Relaxed crystal structures

Ti4GeSi7C (I212121), no spin, relaxed in r2SCAN:
{"group": "I2_12_12_1", "cell": {"a": 8.113, "b": 9.085, "c": 9.421}, "sites": [["Ti", "4a", 0.2484, 0, 0.25], ["Ti", "4b", 0.25, 0.4944, 0], ["Ti", "4c", 0, 0.25, 0.3787], ["Ti", "4c", 0, 0.25, 0.8692], ["Ge", "4a", 0.5818, 0, 0.25], ["Si", "4a", 0.9115, 0, 0.25], ["Si", "8d", 0.0696, 0.0306, 0.0187], ["Si", "8d", 0.1666, 0.2547, 0.131], ["Si", "8d", 0.1574, 0.2675, 0.6218], ["C", "4b", 0.25, 0.8949, 0]]}
